Relaxed structures from a DFT study of an O vacancy near the interface of amorphous SiO2 on amorphous InGaZnO4 (model 2)

They can include metastable forms and reference structures, such as a clean host or a free molecule. Learned potentials proposed many of the starting structures, and made any amorphous part.

A reaction's end (Ga20HIn20O149Si35Zn20, charge +1), relaxed in HSE06:
245
Lattice="11 0 0 0 11 0 0 0 26.7144" pbc="T T T"
O 6.949 1.429 0.087
In 8.653 6.128 0.104
In 0.05 9.016 0.051
O 3.501 9.079 0.12
Zn 9 1.065 0.181
Zn 10.599 3.496 0.643
O 6.734 6.902 0.74
O 6.792 9.475 0.93
Zn 5.868 0.159 0.967
O 9.746 10.464 0.984
Ga 2.526 10.546 1.12
Zn 2.714 7.571 1.23
O 9.765 7.684 1.254
O 9.368 2.34 1.699
Zn 2.238 2.623 1.714
O 4.02 6.258 1.711
O 4.219 0.03 1.813
O 1.441 9.179 1.813
O 8.928 5.221 2.03
O 1.604 0.878 2.149
O 0.856 4.121 2.056
Zn 10.81 6.425 2.334
In 8.507 9.213 2.26
Zn 10.53 0.74 2.439
In 5.778 6.656 2.599
In 7.983 3.358 2.827
O 1.569 6.845 2.921
O 3.447 3.353 2.96
In 2.928 5.301 3.245
O 6.569 1.992 3.4
O 7.524 7.641 3.443
Ga 4.555 10.274 3.491
O 8.92 10.806 3.526
Ga 1.644 8.596 3.646
O 6.782 5.064 3.672
O 3.534 8.773 3.734
Ga 8.519 5.987 3.788
O 6.35 10.174 3.79
In 0.172 3.64 3.95
Zn 4.753 2.411 4.011
O 0.131 1.647 4.206
Zn 1.898 0.832 4.283
O 10.147 6.637 4.33
O 9.207 4.056 4.43
O 4.489 6.3 4.423
O 3.855 0.632 4.524
Ga 7.323 0.643 4.48
O 0.915 10.016 4.615
O 1.593 4.702 5.119
Zn 6.896 8.678 5.144
Zn 10.065 0.092 5.152
Ga 5.749 5.161 5.356
Ga 3.723 7.739 5.476
O 1.791 7.792 5.539
O 8.621 1.366 5.637
O 4.559 3.69 5.559
O 5.041 9.017 5.989
In 0.248 6.378 6.142
O 6.657 6.735 6.133
O 8.341 9.571 6.096
O 2.32 1.86 6.246
Ga 2.793 3.654 6.176
O 6.188 0.954 6.256
O 7.051 4.221 6.419
In 4.33 0.056 6.538
In 9.031 3.25 6.451
Ga 1.097 9.508 6.47
O 0.002 0.003 6.912
O 3.97 6.68 7.029
O 9.557 5.332 7.067
Zn 7.886 0.394 7.313
Zn 6.184 2.683 7.306
Ga 7.751 5.803 7.327
O 2.702 9.894 7.268
Ga 0.889 1.516 7.416
O 10.888 3.052 7.401
O 10.874 8.338 7.43
Zn 5.56 7.739 7.519
Ga 9.051 8.843 7.596
O 2.834 4.143 7.926
O 8.062 2.274 8.151
O 1.06 6.105 8.178
O 8.213 7.397 8.342
Ga 2.968 5.991 8.386
O 4.416 0.628 8.595
Zn 10.994 4.522 8.684
O 8.374 10.122 8.79
Zn 3.336 2.523 8.899
O 5.415 3.074 9.022
O 1.655 1.473 9.084
O 7.191 5.26 9.061
O 5.422 8.759 9.064
Ga 0.653 7.831 9.238
In 3.542 9.716 9.188
O 2.562 7.747 9.536
Ga 8.605 2.695 9.844
O 4.19 5.792 9.81
Ga 8.697 6.192 9.829
Ga 5.659 4.664 9.927
O 0.491 9.583 10.04
O 9.486 4.391 10.141
Zn 9.808 10.569 10.06
O 9.966 1.506 10.177
O 10.303 7.094 10.224
In 7.002 8.962 10.343
In 5.285 1.359 10.428
Ga 0.693 1.982 10.541
O 3.706 2.646 10.863
O 1.037 3.795 10.864
O 7.355 2.151 11.119
O 3.468 10.565 11.067
Ga 3.702 7.073 11.155
O 7.858 7.135 11.187
O 6.079 10.65 11.312
O 8.692 9.738 11.541
Ga 2.731 3.893 11.688
O 5.937 4.755 11.748
In 1.552 10.102 11.749
Zn 10.565 4.652 11.94
O 5.293 7.878 11.892
O 0.921 1.097 12.119
O 3.004 5.66 12.245
In 9.635 7.95 12.261
O 2.69 8.249 12.268
In 7.595 0.395 12.48
Zn 6.917 3.391 12.694
O 10.76 6.309 12.816
In 6.68 6.418 12.791
In 4.363 9.643 12.774
Zn 1.455 7.019 13.159
O 0.285 9.062 13.284
O 6.181 1.838 13.512
O 2.593 3.405 13.453
O 10.338 3.448 13.631
O 8.08 4.718 13.564
O 8.15 7.578 13.841
O 2.426 10.46 13.802
O 8.959 0.685 13.879
In 0.953 2.096 13.912
O 5.589 10.482 14.179
In 3.47 5.054 14.282
O 5.274 6.195 14.422
Si 1.116 9.834 14.481
Si 9.171 4.076 14.603
Si 5.611 0.985 14.778
O 0.154 0.045 15.008
O 2.159 6.476 15.035
Si 9.514 10.959 15.174
O 4.163 1.53 15.265
Si 8.151 8.091 15.375
O 8.966 9.468 15.368
O 8.311 3.004 15.463
O 4.009 8.2 15.616
Si 5.29 7.213 15.719
O 1.417 8.876 15.736
O 1.647 2.436 15.751
O 9.853 4.999 15.768
O 6.583 8.136 15.803
Si 2.499 7.725 16.022
O 6.603 1.128 16.064
Si 3.165 2.396 16.172
O 3.86 3.976 16.186
O 9.184 0.764 16.525
Si 7.983 1.838 16.524
O 8.835 7.203 16.514
O 5.096 6.201 16.965
Si 9.38 5.811 17.091
Si 4.651 4.731 17.449
O 2.502 7.407 17.585
O 3.175 1.941 17.708
O 5.913 3.865 17.863
O 8.224 5.04 17.912
O 7.96 2.403 18.037
O 10.529 6.146 18.175
O 0.743 0.804 18.417
Si 7.386 3.819 18.534
O 3.667 4.83 18.695
Si 2.029 1.759 18.823
Si 2.536 7.891 19.124
O 9.824 9.792 19.236
O 1.44 3.18 19.31
O 2.921 9.447 19.28
Si 10.835 0.051 19.541
Si 10.84 6.542 19.718
O 1.104 7.532 19.746
O 2.877 1.022 19.999
O 3.619 7.079 19.984
O 7.338 3.906 20.144
Si 3.809 5.499 20.169
O 9.93 1.141 20.348
O 9.681 7.435 20.438
Si 2.525 10.512 20.442
O 0.143 5.156 20.519
Si 9.279 8.998 20.584
O 0.931 10.452 20.582
Si 1.288 4.014 20.685
O 5.28 5.371 20.761
O 7.692 9.053 20.965
O 2.677 4.774 21.058
Si 6.436 4.45 21.375
Si 9.392 0.596 21.781
O 1.005 2.904 21.827
O 9.809 9.985 21.821
O 7.771 0.546 21.894
O 3.175 10.181 21.855
O 5.679 3.224 22.103
Si 7.256 10.019 22.22
O 5.674 9.87 22.348
O 7.276 5.322 22.418
O 10.036 1.524 22.931
Si 4.321 10.517 22.912
O 4.566 1.089 23.106
Si 0.453 2.27 23.19
Si 5.106 2.55 23.425
O 9.635 4.993 23.434
O 8.712 7.365 23.397
Si 8.245 5.818 23.604
O 7.876 9.747 23.709
O 1.354 1.207 24.041
O 3.845 3.338 24.115
O 0.455 3.458 24.273
O 0.964 5.995 24.276
O 3.868 9.911 24.332
Si 8.854 8.644 24.372
O 6.307 2.551 24.529
Si 10.801 4.893 24.518
O 3.226 7.354 24.79
O 10.31 9.061 24.85
O 7.667 5.592 25.074
Si 2.077 6.377 25.38
Si 3.98 8.679 25.352
O 5.563 8.346 25.465
Si 1.18 1.276 25.661
Si 3.427 3.516 25.66
O 8.135 8.214 25.808
O 2.784 4.971 25.904
Si 6.309 2.78 26.122
O 10.291 4.946 26.078
O 10.758 1.81 26.22
O 2.344 2.387 26.255
O 1.52 10.821 26.273
O 4.767 3.156 26.553
H 7.176 3.851 26.635
O 1.338 7.151 26.593
Si 6.702 8.257 26.564

A reaction's end (Ga20HIn20O149Si35Zn20, charge +1), relaxed in HSE06:
245
Lattice="11 0 0 0 11 0 0 0 26.7144" pbc="T T T"
O 4.678 3.144 0.029
O 6.879 1.31 0.054
O 3.521 9.037 0.118
In 0.05 9.062 0.087
Zn 8.972 1.056 0.171
In 8.748 6.169 0.189
Zn 10.592 3.463 0.635
O 6.75 6.728 0.658
O 6.765 9.325 0.865
Zn 5.815 10.998 0.874
O 9.691 10.457 0.975
Ga 2.521 10.539 1.136
Zn 2.682 7.553 1.236
O 9.763 7.736 1.267
O 9.345 2.334 1.671
O 4.003 6.253 1.702
Zn 2.235 2.591 1.762
O 1.441 9.166 1.809
O 4.212 10.992 1.803
O 0.864 4.063 2.01
O 9.022 5.229 2.033
O 1.58 0.853 2.146
In 7.624 3.42 2.248
In 8.451 9.215 2.285
Zn 10.476 0.762 2.454
Zn 10.748 6.52 2.451
In 5.759 6.649 2.591
O 1.55 6.845 2.923
O 3.452 3.348 2.972
In 2.895 5.282 3.25
O 6.555 2.018 3.378
O 7.501 7.596 3.401
Ga 4.57 10.267 3.498
O 8.929 10.805 3.513
O 6.725 5.038 3.609
Ga 1.654 8.599 3.659
O 3.538 8.764 3.718
O 6.38 10.18 3.733
Ga 8.496 5.826 3.828
In 0.043 3.629 3.865
Zn 4.763 2.4 4.019
O 0.111 1.643 4.203
Zn 1.878 0.839 4.301
Ga 7.348 0.696 4.406
O 9.124 4.052 4.399
O 4.456 6.285 4.418
O 10.074 6.656 4.364
O 3.842 0.618 4.512
O 0.909 10.01 4.619
O 1.532 4.673 5.071
Zn 6.907 8.661 5.109
Zn 10.055 0.068 5.162
Ga 5.726 5.136 5.325
Ga 3.72 7.731 5.472
O 1.784 7.78 5.528
O 8.609 1.327 5.641
O 4.526 3.681 5.556
O 5.047 9.018 5.949
Ga 2.745 3.64 6.136
In 0.236 6.358 6.121
O 6.647 6.725 6.102
O 8.352 9.54 6.063
O 6.163 0.965 6.245
O 2.296 1.84 6.234
In 8.99 3.241 6.384
O 7.018 4.225 6.41
In 4.319 0.058 6.531
Ga 1.09 9.498 6.473
O 10.996 10.988 6.919
O 3.959 6.697 7.038
O 9.534 5.33 7.073
Zn 7.851 0.389 7.288
Zn 6.155 2.683 7.296
Ga 7.723 5.797 7.318
O 2.707 9.867 7.253
Ga 0.86 1.521 7.406
O 10.844 3.042 7.365
O 10.868 8.328 7.429
Zn 5.565 7.745 7.489
Ga 9.043 8.832 7.573
O 2.808 4.136 7.887
O 8.039 2.281 8.127
O 1.043 6.1 8.164
O 8.189 7.399 8.336
Ga 2.949 5.971 8.37
O 4.389 0.625 8.589
Zn 10.912 4.538 8.61
O 8.363 10.121 8.761
Zn 3.312 2.536 8.89
O 5.389 3.074 9.016
O 5.417 8.76 9.039
O 1.629 1.492 9.074
O 7.161 5.266 9.057
Ga 0.638 7.82 9.232
In 3.535 9.704 9.177
O 2.546 7.741 9.543
Ga 8.591 2.699 9.813
O 4.142 5.762 9.817
Ga 8.674 6.191 9.82
Ga 5.633 4.662 9.923
O 0.48 9.575 10.038
Zn 9.808 10.574 10.02
O 9.472 4.394 10.124
O 9.948 1.509 10.166
O 10.287 7.086 10.223
In 7.008 8.967 10.3
In 5.263 1.356 10.413
Ga 0.674 1.994 10.537
O 3.688 2.645 10.863
O 1.03 3.789 10.905
O 7.346 2.158 11.099
Ga 3.662 7.068 11.149
O 3.453 10.56 11.053
O 7.843 7.141 11.18
O 6.075 10.645 11.282
O 8.696 9.739 11.511
Ga 2.728 3.895 11.704
O 5.922 4.757 11.745
In 1.538 10.103 11.745
Zn 10.567 4.674 11.924
O 5.263 7.867 11.869
O 0.898 1.092 12.111
In 9.621 7.952 12.247
O 2.976 5.67 12.26
O 2.67 8.253 12.279
In 7.601 0.401 12.429
Zn 6.909 3.394 12.679
In 4.356 9.635 12.745
O 10.746 6.318 12.832
In 6.655 6.429 12.776
Zn 1.424 7.063 13.207
O 0.283 9.052 13.306
O 6.182 1.824 13.479
O 2.596 3.421 13.476
O 10.322 3.445 13.62
O 8.058 4.716 13.581
O 8.134 7.575 13.836
O 2.417 10.476 13.792
O 8.914 0.63 13.885
In 0.944 2.106 13.894
O 5.565 10.467 14.157
In 3.438 5.104 14.286
O 5.255 6.236 14.419
Si 1.115 9.852 14.485
Si 9.162 4.066 14.599
Si 5.599 0.973 14.737
O 0.141 0.061 14.993
O 2.159 6.522 15.121
O 4.154 1.537 15.215
Si 9.507 10.922 15.168
Si 8.149 8.068 15.375
O 9.02 9.412 15.393
O 8.313 2.982 15.459
O 4.016 8.252 15.635
O 1.635 2.441 15.74
Si 5.282 7.249 15.716
O 9.859 4.97 15.778
O 6.583 8.159 15.807
O 1.422 8.928 15.766
O 6.58 1.109 16.032
Si 3.165 2.409 16.119
Si 2.514 7.795 16.082
O 3.872 3.984 16.153
O 9.16 0.72 16.519
Si 7.966 1.798 16.491
O 8.775 7.14 16.52
O 5.068 6.228 16.958
Si 9.4 5.787 17.099
Si 4.654 4.741 17.414
O 3.191 1.95 17.657
O 2.556 7.587 17.671
O 5.942 3.911 17.825
O 7.926 2.345 18.01
O 8.314 4.979 17.988
O 10.566 6.2 18.15
O 0.795 0.746 18.423
Si 7.398 3.769 18.512
O 3.656 4.803 18.657
Si 2.053 1.757 18.772
Si 2.6 7.921 19.25
O 1.4 3.154 19.257
O 9.943 9.752 19.284
Si 10.909 0.043 19.588
O 3.027 9.436 19.599
Si 10.87 6.536 19.708
O 1.156 7.498 19.819
O 2.943 1.089 19.949
O 3.679 7.012 20.02
O 7.307 3.764 20.126
Si 3.784 5.42 20.151
O 9.943 1.112 20.354
O 0.103 5.118 20.481
O 9.71 7.411 20.458
Si 1.243 3.97 20.64
Si 9.326 8.977 20.605
Si 2.606 10.652 20.588
O 1.005 10.562 20.698
O 5.209 5.152 20.795
O 2.621 4.734 21.021
O 7.729 9.043 20.959
Si 6.48 4.384 21.357
Si 9.423 0.573 21.793
O 0.981 2.864 21.793
O 7.806 0.527 21.916
O 9.837 9.959 21.854
O 3.254 10.67 22.046
O 7.38 5.47 22.14
Si 7.265 10.008 22.204
O 5.674 9.919 22.297
O 5.973 3.255 22.391
O 10.05 1.502 22.948
Si 4.479 10.67 23.069
Si 0.474 2.243 23.18
O 9.65 4.932 23.328
Si 8.336 5.853 23.346
O 8.855 7.363 23.364
O 5.055 1.102 23.576
Si 5.373 2.666 23.749
O 7.829 9.671 23.707
O 1.384 1.201 24.037
O 3.966 3.344 24.232
O 0.469 3.454 24.244
O 0.905 5.999 24.281
Si 8.873 8.637 24.371
O 3.959 9.906 24.38
Si 10.777 4.865 24.473
H 7.159 4.684 24.83
O 7.59 5.562 24.803
O 3.157 7.362 24.752
O 6.472 3.059 24.931
O 10.28 9.119 24.888
Si 2.034 6.377 25.381
O 5.538 8.175 25.424
Si 3.977 8.631 25.35
Si 1.178 1.262 25.66
Si 3.422 3.514 25.747
O 8.124 8.033 25.734
O 2.745 4.972 25.897
O 10.147 4.9 25.99
O 10.741 1.792 26.173
O 2.316 2.379 26.253
O 1.526 10.805 26.27
Si 6.686 8.105 26.513
Si 6.313 2.869 26.597
O 1.295 7.15 26.587
